Relaxed structures from a DFT study of gaseous Mo(CO)4(N2); name: tetracarbonyl(dinitrogen)molybdenum

They can include metastable forms and fragments. An ion may have rearranged or come apart. Learned potentials proposed many of the starting structures.

The neutral form of Mo(CO)4(N2) (4 C, 1 Mo, 2 N and 4 O atoms, singlet), relaxed in ωB97X-D3(BJ):
11
pbc="F F F"
Mo 0.067 -0.299 0.391
C -1.472 -1.341 -0.308
O -2.361 -1.918 -0.739
C -1.279 0.871 1.403
O -2.072 1.541 1.87
C 1.283 -1.436 -0.807
O 1.897 -2.037 -1.554
C -0.147 0.895 -1.105
O -0.282 1.605 -1.999
N 1.757 0.782 1.22
N 2.609 1.337 1.628

The cation of Mo(CO)4(N2) (4 C, 1 Mo, 2 N and 4 O atoms, charge +1, doublet), relaxed in ωB97X-D3(BJ):
11
pbc="F F F"
Mo 0.059 -0.292 0.348
C -1.47 -1.388 -0.481
O -2.297 -1.977 -0.971
C -1.209 0.952 1.461
O -1.901 1.647 2.012
C 1.326 -1.563 -0.761
O 1.969 -2.244 -1.383
C -0.316 0.983 -1.138
O -0.546 1.708 -1.975
N 1.769 0.812 1.235
N 2.616 1.361 1.652

The anion of Mo(CO)4(N2) (4 C, 1 Mo, 2 N and 4 O atoms, charge -1, doublet), relaxed in ωB97X-D3(BJ):
11
pbc="F F F"
Mo -0.224 -0.232 0.022
C -0.855 -0.011 -1.893
O -1.223 0.167 -2.975
C 0.093 -0.57 1.996
O 0.264 -0.711 3.132
C 1.203 1.053 -0.144
O 2.048 1.847 -0.239
C -1.474 1.206 0.533
O -2.19 2.068 0.832
N 0.887 -1.959 -0.497
N 1.472 -2.858 -0.768
